Relaxed crystal structures

HfInB (C2/m), relaxed in r2SCAN:
{"group": "C2/m", "cell": {"a": 5.621, "b": 3.197, "c": 10.873, "beta": 95.51}, "sites": [["Hf", "4i", 0.0282, 0, 0.1521], ["B", "4i", 0.3331, 0, 0.0008], ["In", "4i", 0.7375, 0, 0.3797]]}

Hf2B3Bi (P-3m1), relaxed in r2SCAN:
{"group": "P-3m1", "cell": {"a": 3.206, "c": 19.448}, "sites": [["Hf", "2c", 0, 0, 0.089], ["Hf", "2c", 0, 0, 0.2625], ["B", "2d", "1/3", "2/3", 0], ["B", "2d", "1/3", "2/3", 0.1772], ["B", "2d", "1/3", "2/3", 0.8224], ["Bi", "2d", "1/3", "2/3", 0.3936]]}

Hf2PbB3 (P-3m1), relaxed in r2SCAN:
{"group": "P-3m1", "cell": {"a": 3.185, "c": 19.297}, "sites": [["Hf", "2c", 0, 0, 0.0901], ["Hf", "2c", 0, 0, 0.2655], ["B", "2d", "1/3", "2/3", -0.0001], ["B", "2d", "1/3", "2/3", 0.1792], ["B", "2d", "1/3", "2/3", 0.8202], ["Pb", "2d", "1/3", "2/3", 0.4056]]}

Hf2SnB3 (P-3m1), relaxed in r2SCAN:
{"group": "P-3m1", "cell": {"a": 3.174, "c": 18.01}, "sites": [["Hf", "2c", 0, 0, 0.0964], ["Hf", "2c", 0, 0, 0.2857], ["B", "2d", "1/3", "2/3", -0.0001], ["B", "2d", "1/3", "2/3", 0.1926], ["B", "2d", "1/3", "2/3", 0.807], ["Sn", "2d", "1/3", "2/3", 0.4224]]}

NaHf4B6Bi2 (P-3m1), relaxed in r2SCAN:
{"group": "P-3m1", "cell": {"a": 3.223, "c": 21.305}, "sites": [["Hf", "2c", 0, 0, 0.0808], ["Hf", "2c", 0, 0, 0.2388], ["B", "2d", "1/3", "2/3", 0], ["B", "2d", "1/3", "2/3", 0.1612], ["B", "2d", "1/3", "2/3", 0.8385], ["Bi", "2d", "1/3", "2/3", 0.3575], ["Na", "1b", 0, 0, 0.5]]}

Hf2TlB3 (P-3m1), relaxed in r2SCAN:
{"group": "P-3m1", "cell": {"a": 3.178, "c": 18.359}, "sites": [["Hf", "2c", 0, 0, 0.0947], ["Hf", "2c", 0, 0, 0.2796], ["B", "2d", "1/3", "2/3", 0], ["B", "2d", "1/3", "2/3", 0.1888], ["B", "2d", "1/3", "2/3", 0.8111], ["Tl", "2d", "1/3", "2/3", 0.4211]]}

Hf2TlB3 (P-6m2), relaxed in r2SCAN:
{"group": "P-6m2", "cell": {"a": 3.182, "c": 18.209}, "sites": [["Hf", "2g", 0, 0, 0.0955], ["Hf", "2g", 0, 0, 0.2816], ["B", "1c", "1/3", "2/3", 0], ["B", "1e", "2/3", "1/3", 0], ["B", "2h", "1/3", "2/3", 0.19], ["B", "2i", "2/3", "1/3", 0.1905], ["Tl", "2h", "1/3", "2/3", 0.4203]]}

Hf2PbB3 (P-6m2), relaxed in r2SCAN:
{"group": "P-6m2", "cell": {"a": 3.185, "c": 19.076}, "sites": [["Hf", "2g", 0, 0, 0.0912], ["Hf", "2g", 0, 0, 0.2685], ["B", "1c", "1/3", "2/3", 0], ["B", "1e", "2/3", "1/3", 0], ["B", "2h", "1/3", "2/3", 0.1814], ["B", "2i", "2/3", "1/3", 0.1817], ["Pb", "2h", "1/3", "2/3", 0.4082]]}

Hf5PbSnB8 (P3m1), relaxed in r2SCAN:
{"group": "P3m1", "cell": {"a": 3.17, "c": 21.898}, "sites": [["Hf", "1a", 0, 0, 0], ["Hf", "1a", 0, 0, 0.1583], ["Hf", "1a", 0, 0, 0.314], ["Hf", "1a", 0, 0, 0.8416], ["Hf", "1a", 0, 0, 0.6863], ["B", "1b", "1/3", "2/3", 0.0792], ["B", "1c", "2/3", "1/3", 0.0792], ["B", "1b", "1/3", "2/3", 0.2373], ["B", "1c", "2/3", "1/3", 0.2378], ["B", "1b", "1/3", "2/3", 0.9208], ["B", "1c", "2/3", "1/3", 0.9208], ["B", "1b", "1/3", "2/3", 0.7626], ["B", "1c", "2/3", "1/3", 0.7624], ["Sn", "1b", "1/3", "2/3", 0.4261], ["Pb", "1b", "1/3", "2/3", 0.5686]]}

Hf5InB8Bi (P3m1), relaxed in r2SCAN:
{"group": "P3m1", "cell": {"a": 3.171, "c": 22.331}, "sites": [["Hf", "1a", 0, 0, 0], ["Hf", "1a", 0, 0, 0.1552], ["Hf", "1a", 0, 0, 0.3074], ["Hf", "1a", 0, 0, 0.8451], ["Hf", "1a", 0, 0, 0.6924], ["B", "1b", "1/3", "2/3", 0.0775], ["B", "1c", "2/3", "1/3", 0.0776], ["B", "1b", "1/3", "2/3", 0.2327], ["B", "1c", "2/3", "1/3", 0.2331], ["B", "1b", "1/3", "2/3", 0.9225], ["B", "1c", "2/3", "1/3", 0.9225], ["B", "1b", "1/3", "2/3", 0.7676], ["B", "1c", "2/3", "1/3", 0.7672], ["In", "1b", "1/3", "2/3", 0.4199], ["Bi", "1b", "1/3", "2/3", 0.5775]]}

Hf5PbSnB8 (P3m1), relaxed in PBEsol:
{"group": "P3m1", "cell": {"a": 3.158, "c": 21.684}, "sites": [["Hf", "1a", 0, 0, 0], ["Hf", "1a", 0, 0, 0.1584], ["Hf", "1a", 0, 0, 0.3145], ["Hf", "1a", 0, 0, 0.8416], ["Hf", "1a", 0, 0, 0.6858], ["B", "1b", "1/3", "2/3", 0.0792], ["B", "1c", "2/3", "1/3", 0.0793], ["B", "1b", "1/3", "2/3", 0.2376], ["B", "1c", "2/3", "1/3", 0.238], ["B", "1b", "1/3", "2/3", 0.9207], ["B", "1c", "2/3", "1/3", 0.9208], ["B", "1b", "1/3", "2/3", 0.7623], ["B", "1c", "2/3", "1/3", 0.7621], ["Sn", "1b", "1/3", "2/3", 0.4266], ["Pb", "1b", "1/3", "2/3", 0.5681]]}

Hf7SnB12Sb (P3m1), relaxed in PBEsol:
{"group": "P3m1", "cell": {"a": 3.142, "c": 29.216}, "sites": [["Hf", "1a", 0, 0, 0], ["Hf", "1a", 0, 0, 0.1175], ["Hf", "1a", 0, 0, 0.2355], ["Hf", "1a", 0, 0, 0.3514], ["Hf", "1a", 0, 0, 0.8824], ["Hf", "1a", 0, 0, 0.7646], ["Hf", "1a", 0, 0, 0.6483], ["B", "1b", "1/3", "2/3", 0.0588], ["B", "1c", "2/3", "1/3", 0.0588], ["B", "1b", "1/3", "2/3", 0.1765], ["B", "1c", "2/3", "1/3", 0.1766], ["B", "1b", "1/3", "2/3", 0.2943], ["B", "1c", "2/3", "1/3", 0.2946], ["B", "1b", "1/3", "2/3", 0.9412], ["B", "1c", "2/3", "1/3", 0.9412], ["B", "1b", "1/3", "2/3", 0.8235], ["B", "1c", "2/3", "1/3", 0.8234], ["B", "1b", "1/3", "2/3", 0.7057], ["B", "1c", "2/3", "1/3", 0.7053], ["Sn", "1b", "1/3", "2/3", 0.4394], ["Sb", "1b", "1/3", "2/3", 0.5643]]}

Hf4AgB6Bi (P3m1), relaxed in PBEsol:
{"group": "P3m1", "cell": {"a": 3.162, "c": 17.782}, "sites": [["Hf", "1a", 0, 0, 0.0966], ["Hf", "1a", 0, 0, 0.2862], ["Hf", "1a", 0, 0, 0.9032], ["Hf", "1a", 0, 0, 0.7132], ["B", "1b", "1/3", "2/3", -0.0001], ["B", "1c", "2/3", "1/3", -0.0002], ["B", "1b", "1/3", "2/3", 0.1928], ["B", "1c", "2/3", "1/3", 0.1933], ["B", "1b", "1/3", "2/3", 0.8066], ["B", "1c", "2/3", "1/3", 0.8067], ["Ag", "1b", "1/3", "2/3", 0.4154], ["Bi", "1c", "2/3", "1/3", 0.5697]]}

Hf7AgB12Bi (P3m1), relaxed in r2SCAN:
{"group": "P3m1", "cell": {"a": 3.158, "c": 28.581}, "sites": [["Hf", "1a", 0, 0, 0], ["Hf", "1a", 0, 0, 0.1211], ["Hf", "1a", 0, 0, 0.2427], ["Hf", "1a", 0, 0, 0.3623], ["Hf", "1a", 0, 0, 0.8787], ["Hf", "1a", 0, 0, 0.7574], ["Hf", "1a", 0, 0, 0.6374], ["B", "1b", "1/3", "2/3", 0.0606], ["B", "1c", "2/3", "1/3", 0.0606], ["B", "1b", "1/3", "2/3", 0.1819], ["B", "1c", "2/3", "1/3", 0.182], ["B", "1b", "1/3", "2/3", 0.3034], ["B", "1c", "2/3", "1/3", 0.3037], ["B", "1b", "1/3", "2/3", 0.9394], ["B", "1c", "2/3", "1/3", 0.9394], ["B", "1b", "1/3", "2/3", 0.8179], ["B", "1c", "2/3", "1/3", 0.8179], ["B", "1b", "1/3", "2/3", 0.6965], ["B", "1c", "2/3", "1/3", 0.6963], ["Ag", "1b", "1/3", "2/3", 0.4435], ["Bi", "1b", "1/3", "2/3", 0.5486]]}

Hf4CdB6Bi (P3m1), relaxed in PBEsol:
{"group": "P3m1", "cell": {"a": 3.165, "c": 18.314}, "sites": [["Hf", "1a", 0, 0, 0.094], ["Hf", "1a", 0, 0, 0.2785], ["Hf", "1a", 0, 0, 0.9065], ["Hf", "1a", 0, 0, 0.722], ["B", "1b", "1/3", "2/3", 0.0001], ["B", "1c", "2/3", "1/3", 0.0003], ["B", "1b", "1/3", "2/3", 0.1876], ["B", "1c", "2/3", "1/3", 0.1882], ["B", "1b", "1/3", "2/3", 0.8127], ["B", "1c", "2/3", "1/3", 0.8125], ["Cd", "1b", "1/3", "2/3", 0.4117], ["Bi", "1b", "1/3", "2/3", 0.5827]]}

Hf5AuB8Bi (P3m1), relaxed in r2SCAN:
{"group": "P3m1", "cell": {"a": 3.172, "c": 21.47}, "sites": [["Hf", "1a", 0, 0, 0], ["Hf", "1a", 0, 0, 0.1614], ["Hf", "1a", 0, 0, 0.3202], ["Hf", "1a", 0, 0, 0.8391], ["Hf", "1a", 0, 0, 0.6796], ["B", "1b", "1/3", "2/3", 0.0806], ["B", "1c", "2/3", "1/3", 0.0809], ["B", "1b", "1/3", "2/3", 0.2416], ["B", "1c", "2/3", "1/3", 0.2426], ["B", "1b", "1/3", "2/3", 0.9194], ["B", "1c", "2/3", "1/3", 0.9195], ["B", "1b", "1/3", "2/3", 0.7582], ["B", "1c", "2/3", "1/3", 0.758], ["Au", "1b", "1/3", "2/3", 0.4221], ["Bi", "1b", "1/3", "2/3", 0.562]]}

Hf5PbSnB8 (P-6m2), relaxed in r2SCAN:
{"group": "P-6m2", "cell": {"a": 3.172, "c": 43.907}, "sites": [["Hf", "2g", 0, 0, 0.0554], ["Hf", "2g", 0, 0, 0.1332], ["Hf", "2g", 0, 0, 0.212], ["Hf", "2g", 0, 0, 0.2909], ["Hf", "2g", 0, 0, 0.3685], ["B", "2h", "1/3", "2/3", 0.0936], ["B", "2i", "2/3", "1/3", 0.0935], ["B", "2h", "1/3", "2/3", 0.1725], ["B", "2i", "2/3", "1/3", 0.1726], ["B", "2h", "1/3", "2/3", 0.2515], ["B", "2i", "2/3", "1/3", 0.2515], ["B", "2h", "1/3", "2/3", 0.3303], ["B", "2i", "2/3", "1/3", 0.3305], ["Pb", "2h", "1/3", "2/3", 0.428], ["Sn", "1c", "1/3", "2/3", 0], ["Sn", "1d", "1/3", "2/3", 0.5]]}

Hf5PbSnB8 (P-6m2), relaxed in r2SCAN:
{"group": "P-6m2", "cell": {"a": 3.17, "c": 87.922}, "sites": [["Hf", "2g", 0, 0, 0.0277], ["Hf", "2g", 0, 0, 0.0665], ["Hf", "2g", 0, 0, 0.1059], ["Hf", "2g", 0, 0, 0.1453], ["Hf", "2g", 0, 0, 0.1841], ["Hf", "2g", 0, 0, 0.2395], ["Hf", "2g", 0, 0, 0.2783], ["Hf", "2g", 0, 0, 0.3177], ["Hf", "2g", 0, 0, 0.3571], ["Hf", "2g", 0, 0, 0.3959], ["B", "2h", "1/3", "2/3", 0.0468], ["B", "2i", "2/3", "1/3", 0.0467], ["B", "2h", "1/3", "2/3", 0.0862], ["B", "2i", "2/3", "1/3", 0.0862], ["B", "2h", "1/3", "2/3", 0.1256], ["B", "2i", "2/3", "1/3", 0.1256], ["B", "2h", "1/3", "2/3", 0.165], ["B", "2i", "2/3", "1/3", 0.1651], ["B", "2h", "1/3", "2/3", 0.2586], ["B", "2i", "2/3", "1/3", 0.2585], ["B", "2h", "1/3", "2/3", 0.298], ["B", "2i", "2/3", "1/3", 0.298], ["B", "2h", "1/3", "2/3", 0.3374], ["B", "2i", "2/3", "1/3", 0.3374], ["B", "2h", "1/3", "2/3", 0.3768], ["B", "2i", "2/3", "1/3", 0.3769], ["Sn", "1c", "1/3", "2/3", 0], ["Sn", "2h", "1/3", "2/3", 0.2118], ["Pb", "2h", "1/3", "2/3", 0.4257], ["Pb", "2h", "1/3", "2/3", 0.4633], ["Sn", "1d", "1/3", "2/3", 0.5]]}
